Relaxed structures: Zn3AsBr2I

One point defect at a time was put into Zn3AsBr2I: Zn vacancy (next to 1 As and 3 Br); I-on-Br antisite (2-fold site); I interstitial. The perfect cell has 28 atoms. Its lattice was held, and the atoms relaxed.

Zn3AsBr2I (Pm), relaxed in r2SCAN (our DFT code):
{"group": "Pm", "cell": {"a": 6.702, "b": 4.158, "c": 7.341, "beta": 90.26}, "sites": [["As", "1a", 0.865, 0, 0.7031], ["Br", "1a", 0.3644, 0, 0.0388], ["Br", "1b", 0.3605, 0.5, 0.575], ["I", "1b", 0.8746, 0.5, 0.2106], ["Zn", "1a", 0.0011, 0, 0.0009], ["Zn", "1a", 0.5142, 0, 0.7381], ["Zn", "1b", 0.9706, 0.5, 0.5826]]}

Zn3AsBr2I (Pm), relaxed in r2SCAN+D4 (our DFT code):
{"group": "Pm", "cell": {"a": 6.656, "b": 4.139, "c": 7.272, "beta": 90.13}, "sites": [["As", "1a", 0.8664, 0, 0.7028], ["Br", "1a", 0.3655, 0, 0.0429], ["Br", "1b", 0.3624, 0.5, 0.5713], ["I", "1b", 0.8686, 0.5, 0.2107], ["Zn", "1a", 0.0012, 0, 0.0027], ["Zn", "1a", 0.5141, 0, 0.7381], ["Zn", "1b", 0.9722, 0.5, 0.5807]]}

Zn3AsBr2I (Pm), relaxed in LDA (CP2K):
{"group": "Pm", "cell": {"a": 6.56, "b": 4.088, "c": 7.165, "beta": 90.25}, "sites": [["As", "1a", 0.8671, 0, 0.7021], ["Br", "1a", 0.3674, 0, 0.0463], ["Br", "1b", 0.3638, 0.5, 0.5689], ["I", "1b", 0.863, 0.5, 0.2109], ["Zn", "1a", 0.0016, 0, 0.0051], ["Zn", "1a", 0.512, 0, 0.7382], ["Zn", "1b", 0.9756, 0.5, 0.5779]]}

A neutral Zn vacancy (next to 1 As and 3 Br) in Zn3AsBr2I (Pm), 28-atom cell, spin-polarized, relaxed in r2SCAN (our DFT code):
27
Lattice="-6.6913 0 7.3203 6.7135 0 7.3617 -6.7024 8.3153 -0.0207" pbc="T T T"
Zn -3.372 4.171 1.97
As -0.856 0 2.108
Br -4.306 2.007 3.095
Zn -0.044 2.094 3.091
Zn -6.747 6.221 3.07
Br -4.312 5.99 3.313
I -7.61 6.243 5.742
I -0.908 2.073 5.763
I -0.864 6.243 5.783
Br -4.147 0 6.902
Br 2.462 0 7.007
Br 2.415 4.108 7.078
Br -4.288 4.207 7.057
Zn 0.021 0 7.228
Zn -6.405 0 7.33
Zn -6.706 4.165 7.261
Zn -0.003 4.15 7.282
Zn 3.478 0 9.226
Zn -3.361 4.145 9.311
As -7.676 4.118 9.428
As -0.974 4.198 9.449
As -0.728 0 9.485
Br -4.295 6.308 10.436
Zn -0.204 2.164 10.493
Zn -6.907 6.151 10.473
Br -4.301 2.325 10.654
I -0.853 2.073 13.124

A neutral Zn vacancy (next to 1 As and 3 Br) in Zn3AsBr2I (Pm), 28-atom cell, spin-polarized, relaxed in PBEsol (our DFT code):
27
Lattice="-6.619 0 7.2384 6.6724 0 7.3081 -6.6457 8.2606 -0.0348" pbc="T T T"
Zn -3.36 4.125 1.939
As -0.835 0 2.091
Zn -6.681 6.18 3.049
Br -4.275 1.983 3.052
Zn -0.035 2.081 3.084
Br -4.262 5.935 3.293
I -0.9 2.058 5.714
I -7.546 6.203 5.679
I -0.843 6.212 5.742
Br -4.057 0 6.808
Br 2.472 0 6.92
Br 2.424 4.072 6.995
Br -4.222 4.189 6.96
Zn -6.311 0 7.234
Zn 0.048 0 7.162
Zn -6.626 4.141 7.173
Zn 0.02 4.12 7.208
Zn 3.465 0 9.134
Zn -3.333 4.136 9.213
As -7.598 4.084 9.334
As -0.739 0 9.399
As -0.953 4.177 9.368
Br -4.249 6.278 10.326
Zn -0.189 2.146 10.4
Zn -6.834 6.115 10.365
Br -4.236 2.325 10.566
I -0.816 2.049 13.015

A neutral Zn vacancy (next to 1 As and 3 Br) in Zn3AsBr2I (Pm), 28-atom cell, spin-polarized, relaxed in r2SCAN+D4 (our DFT code):
27
Lattice="-6.654 0 7.259 6.6586 0 7.2841 -6.6563 8.2786 -0.0125" pbc="T T T"
Zn -3.349 4.153 1.956
As -0.847 0 2.093
Br -4.277 2 3.091
Zn -0.033 2.081 3.075
Zn -6.689 6.198 3.062
Br -4.258 5.987 3.297
I -0.943 2.07 5.703
I -7.6 6.209 5.691
I -0.893 6.225 5.739
Br -4.101 0 6.837
Br 2.429 0 6.915
Br 2.402 4.09 6.98
Br -4.255 4.188 6.967
Zn -0.007 0 7.149
Zn -6.664 4.146 7.189
Zn -0.008 4.132 7.202
Zn -6.359 0 7.262
Zn 3.439 0 9.134
Zn -3.347 4.125 9.228
As -0.762 0 9.397
As -7.624 4.095 9.353
As -0.967 4.184 9.366
Zn -0.218 2.151 10.401
Zn -6.875 6.128 10.389
Br -4.275 6.279 10.363
Br -4.256 2.291 10.569
I -0.891 2.054 13.01

A neutral Zn vacancy (next to 1 As and 3 Br) in Zn3AsBr2I (Pm), 28-atom cell, spin-polarized, relaxed in LDA (CP2K):
27
Lattice="-6.5506 0 7.146 6.5701 0 7.1844 -6.5603 8.1764 -0.0192" pbc="T T T"
Zn -3.311 4.072 1.923
As -0.811 0 2.065
Zn -0.014 2.055 3.049
Zn -6.574 6.122 3.03
Br -4.221 1.958 3.052
Br -4.173 5.884 3.284
I -0.963 2.047 5.613
I -7.523 6.129 5.594
I -0.88 6.166 5.659
Br -3.972 0 6.76
Br 2.405 0 6.798
Br -4.168 4.16 6.839
Br 2.393 4.016 6.858
Zn -0.003 0 7.042
Zn -6.238 0 7.124
Zn -6.555 4.1 7.061
Zn 0.005 4.077 7.08
Zn 3.399 0 9.002
Zn -3.302 4.105 9.088
As -0.835 0 9.244
As -7.5 4.036 9.214
As -0.939 4.14 9.233
Zn -0.209 2.105 10.229
Zn -6.77 6.071 10.21
Br -4.212 6.219 10.217
Br -4.163 2.292 10.449
I -0.871 2.01 12.824

A neutral I-on-Br antisite (2-fold site) in Zn3AsBr2I (Pm), 28-atom cell, relaxed in r2SCAN (our DFT code):
28
Lattice="-6.6913 0 7.3203 6.7135 0 7.3617 -6.7024 8.3153 -0.0207" pbc="T T T"
Zn -3.252 4.15 1.921
As -0.87 0 2.201
Br -4.273 2.075 3.118
Zn -0.184 2.088 3.08
Zn -6.887 6.227 3.059
Br -4.278 6.22 3.136
I -0.918 2.109 5.784
I -7.621 6.206 5.763
I -0.786 6.24 5.786
I 2.508 0 6.882
Br -4.235 0 7.076
Br -4.254 4.158 7.053
Br 2.448 4.157 7.074
Zn -6.668 0 7.331
Zn -0.077 0 7.295
Zn 0.013 4.15 7.332
Zn -6.689 4.165 7.312
Zn -3.253 0 9.298
Zn 3.494 0 9.293
Zn -3.241 4.165 9.262
As -0.899 0 9.514
As -7.591 4.158 9.497
As -0.888 4.157 9.517
Zn -0.17 2.076 10.389
Zn -6.872 6.239 10.368
Br -4.267 2.095 10.477
Br -4.262 6.24 10.459
I -0.775 2.076 13.127

A neutral I-on-Br antisite (2-fold site) in Zn3AsBr2I (Pm), 28-atom cell, relaxed in PBEsol (our DFT code):
28
Lattice="-6.619 0 7.2384 6.6724 0 7.3081 -6.6457 8.2606 -0.0348" pbc="T T T"
Zn -3.235 4.124 1.888
As -0.862 0 2.189
Zn -6.815 6.187 3.04
Br -4.233 2.06 3.078
Zn -0.17 2.074 3.075
Br -4.239 6.181 3.099
I -0.906 2.096 5.735
I -7.552 6.165 5.7
I -0.779 6.2 5.738
I 2.516 0 6.794
Br -4.17 0 6.975
Br -4.19 4.136 6.954
Br 2.456 4.125 6.988
Zn -6.587 0 7.244
Zn -0.05 0 7.22
Zn -6.608 4.138 7.226
Zn 0.038 4.122 7.261
Zn -3.219 0 9.196
Zn 3.469 0 9.2
Zn -3.208 4.137 9.161
As -0.872 0 9.434
As -7.509 4.131 9.405
As -0.864 4.13 9.44
Zn -0.138 2.062 10.316
Zn -6.784 6.199 10.282
Br -4.212 2.08 10.372
Br -4.206 6.201 10.351
I -0.752 2.061 13.012

A neutral I-on-Br antisite (2-fold site) in Zn3AsBr2I (Pm), 28-atom cell, relaxed in r2SCAN+D4 (our DFT code):
28
Lattice="-6.654 0 7.259 6.6586 0 7.2841 -6.6563 8.2786 -0.0125" pbc="T T T"
Zn -3.232 4.13 1.905
As -0.858 0 2.185
Br -4.235 2.067 3.121
Zn -0.175 2.079 3.064
Zn -6.832 6.199 3.052
Br -4.239 6.19 3.135
I -0.959 2.1 5.727
I -7.615 6.179 5.715
I -0.822 6.21 5.731
I 2.481 0 6.792
Br -4.208 0 6.987
Br -4.224 4.143 6.961
Br 2.432 4.135 6.973
Zn -0.094 0 7.214
Zn 0.007 4.128 7.249
Zn -6.649 4.15 7.237
Zn -6.632 0 7.257
Zn -3.245 0 9.217
Zn 3.456 0 9.205
Zn -3.229 4.148 9.177
As -0.897 0 9.43
As -7.54 4.139 9.417
As -0.883 4.139 9.43
Zn -0.17 2.067 10.304
Zn -6.826 6.212 10.291
Br -4.237 2.089 10.407
Br -4.232 6.211 10.393
I -0.82 2.068 13.003

A neutral I-on-Br antisite (2-fold site) in Zn3AsBr2I (Pm), 28-atom cell, relaxed in LDA (CP2K):
28
Lattice="-6.5506 0 7.146 6.5701 0 7.1844 -6.5603 8.1764 -0.0192" pbc="T T T"
Zn -3.198 4.08 1.875
As -0.839 0 2.156
Zn -0.15 2.053 3.042
Zn -6.711 6.123 3.022
Br -4.16 2.04 3.086
Br -4.166 6.114 3.108
I -0.98 2.076 5.641
I -7.54 6.101 5.622
I -0.84 6.134 5.646
I 2.464 0 6.657
Br -4.143 4.096 6.831
Br 2.418 4.08 6.85
Br -4.123 0 6.859
Zn -6.522 0 7.128
Zn -0.087 0 7.088
Zn -6.542 4.102 7.108
Zn 0.018 4.075 7.127
Zn -3.188 4.096 9.04
Zn -3.2 0 9.083
Zn 3.403 0 9.066
As -0.867 0 9.295
As -7.416 4.088 9.277
As -0.856 4.088 9.296
Zn -0.134 2.042 10.173
Zn -6.695 6.135 10.154
Br -4.156 2.062 10.274
Br -4.151 6.136 10.252
I -0.83 2.042 12.811

A neutral I interstitial in Zn3AsBr2I (Pm), 28-atom cell, relaxed in r2SCAN (our DFT code):
29
Lattice="-6.6913 0 7.3203 6.7135 0 7.3617 -6.7024 8.3153 -0.0207" pbc="T T T"
Zn -3.135 3.929 1.534
As -0.879 0.09 2.284
Zn 0.031 2.129 3.233
Br -4.254 2.183 3.295
Zn -6.65 6.355 3.278
I -4.279 7.034 4.159
I -0.938 2.037 5.845
I -7.684 6.233 5.911
I -0.594 6.256 5.912
Br 2.384 3.043 6.94
Br -4.149 4.44 7.158
Br -4.335 0.904 7.319
Zn -6.639 0.121 7.412
Zn 0.204 4.056 7.401
Zn -6.552 4.213 7.385
Zn -6.681 8.299 7.377
Br -4.251 8.005 7.474
Br -10.782 6.03 8.099
Zn -9.957 8.087 9.248
Zn -3.177 4.348 9.407
As -7.564 4.149 9.538
As -0.911 0.082 9.572
Zn 3.449 0.07 9.646
As -0.776 4.324 9.565
Zn -0.131 2.168 10.505
Zn -6.854 6.291 10.486
Br -4.203 2.491 10.693
Br -4.232 6.309 10.771
I -0.825 2.167 13.176

A neutral I interstitial in Zn3AsBr2I (Pm), 28-atom cell, relaxed in PBEsol (our DFT code):
29
Lattice="-6.619 0 7.2384 6.6724 0 7.3081 -6.6457 8.2606 -0.0348" pbc="T T T"
Br -4.1 5.993 0.781
Zn -3.12 3.9 1.516
As -0.864 0.08 2.278
Zn 0.042 2.109 3.22
Br -4.211 2.177 3.249
Zn -6.587 6.305 3.26
I -4.235 6.995 4.135
I -0.905 2.027 5.8
I -7.621 6.191 5.853
I -0.597 6.215 5.86
Br 2.408 3.031 6.84
Br -4.085 4.415 7.055
Br -4.268 0.898 7.212
Zn -6.558 0.111 7.327
Zn 0.248 4.044 7.328
Zn -6.476 4.184 7.299
Zn -6.596 8.242 7.286
Br -4.178 7.96 7.364
Zn -9.877 8.062 9.149
Zn -3.144 4.322 9.302
As -7.484 4.117 9.447
As -0.889 0.082 9.488
As -0.75 4.298 9.481
Zn 3.429 0.068 9.557
Zn -0.104 2.155 10.419
Zn -6.778 6.248 10.385
Br -4.128 2.439 10.569
Br -4.184 6.257 10.657
I -0.789 2.155 13.063

A neutral I interstitial in Zn3AsBr2I (Pm), 28-atom cell, relaxed in r2SCAN+D4 (our DFT code):
29
Lattice="-6.654 0 7.259 6.6586 0 7.2841 -6.6563 8.2786 -0.0125" pbc="T T T"
Zn -3.127 3.922 1.534
As -0.86 0.085 2.271
Zn 0.033 2.12 3.211
Br -4.218 2.187 3.306
Zn -6.59 6.321 3.268
I -4.217 6.97 4.133
I -0.963 2.033 5.788
I -7.66 6.213 5.857
I -0.638 6.228 5.858
Br 2.358 3.021 6.858
Br -4.126 4.418 7.073
Br -4.31 0.9 7.195
Zn -6.605 0.117 7.337
Zn 0.191 4.041 7.321
Zn -6.523 4.193 7.312
Zn -6.63 8.266 7.302
Br -4.209 7.964 7.417
Br -10.738 6.012 8.012
Zn -9.906 8.074 9.158
Zn -3.168 4.334 9.323
As -0.911 0.088 9.479
As -7.521 4.136 9.464
As -0.777 4.308 9.482
Zn 3.419 0.072 9.586
Zn -0.135 2.16 10.418
Zn -6.818 6.268 10.403
Br -4.165 2.448 10.586
Br -4.211 6.273 10.713
I -0.876 2.158 13.052

A neutral I interstitial in Zn3AsBr2I (Pm), 28-atom cell, relaxed in LDA (CP2K):
29
Lattice="-6.5506 0 7.146 6.5701 0 7.1844 -6.5603 8.1764 -0.0192" pbc="T T T"
Zn -3.104 3.883 1.529
As -0.835 0.066 2.252
Zn 0.036 2.089 3.175
Zn -6.492 6.232 3.246
Br -4.139 2.168 3.263
I -4.123 6.832 4.095
I -0.955 2.017 5.71
I -7.584 6.139 5.768
I -0.661 6.154 5.773
Br 2.36 3.001 6.721
Br -4.051 4.377 6.944
Br -4.224 0.908 7.044
Zn -6.491 0.116 7.215
Zn 0.216 4.009 7.198
Zn -6.431 4.143 7.186
Zn -6.527 8.164 7.177
Br -4.125 7.886 7.271
Br -10.604 5.961 7.888
Zn -9.78 8.026 9.034
Zn -3.125 4.27 9.182
As -0.888 0.089 9.349
As -7.403 4.083 9.329
As -0.751 4.251 9.345
Zn 3.373 0.062 9.447
Zn -6.695 6.19 10.249
Zn -0.096 2.135 10.272
Br -4.07 2.353 10.415
Br -4.14 6.175 10.557
I -0.872 2.131 12.864
